Relaxed crystal structures

LiNi3O4 (C2/m), relaxed in r2SCAN+U:
{"group": "C2/m", "cell": {"a": 5.857, "b": 8.211, "c": 2.937, "beta": 90.65}, "sites": [["Li", "2a", 0, 0, 0], ["Ni", "2b", 0, 0.5, 0], ["Ni", "4f", 0.25, 0.25, 0.5], ["O", "4g", 0, 0.2657, 0], ["O", "4i", 0.2651, 0, 0.5485]]}

LiNiO2 (I41/amd), relaxed in r2SCAN+U:
{"group": "I4_1/amd", "origin": 2, "cell": {"a": 3.994, "c": 8.265}, "sites": [["Ni", "4a", 0, 0.75, 0.125], ["Li", "4b", 0, 0.25, 0.375], ["O", "8e", 0, 0.25, 0.105]]}

LiNiO2 (P21/c), relaxed in r2SCAN+U:
{"group": "P2_1/c", "cell": {"a": 4.995, "b": 5.67, "c": 4.991, "beta": 110.85}, "sites": [["Ni", "4e", 0.7537, 0.6243, -0.0039], ["Li", "4e", 0.2512, 0.6245, 0.5043], ["O", "4e", 0.9931, 0.887, 0.2758], ["O", "4e", 0.5324, 0.8627, 0.7366]]}

LiNiO2 (P21/c), relaxed in HSE06:
{"group": "P2_1/c", "cell": {"a": 4.965, "b": 5.681, "c": 4.962, "beta": 110.25}, "sites": [["Ni", "4e", 0.7571, 0.6251, -0.0047], ["Li", "4e", 0.253, 0.6244, 0.5061], ["O", "4e", 0.9965, 0.893, 0.2799], ["O", "4e", 0.5407, 0.8566, 0.7369]]}

Li2Ni3O5 (C2/m), relaxed in r2SCAN+U:
{"group": "C2/m", "cell": {"a": 9.111, "b": 4.05, "c": 6.359, "beta": 134.17}, "sites": [["Ni", "2a", 0, 0, 0], ["Ni", "4i", 0.1993, 0, 0.6064], ["Li", "4i", 0.3908, 0, 0.188], ["O", "2b", 0, 0.5, 0], ["O", "4i", 0.0824, 0, 0.7853], ["O", "4i", 0.2748, 0, 0.3706]]}
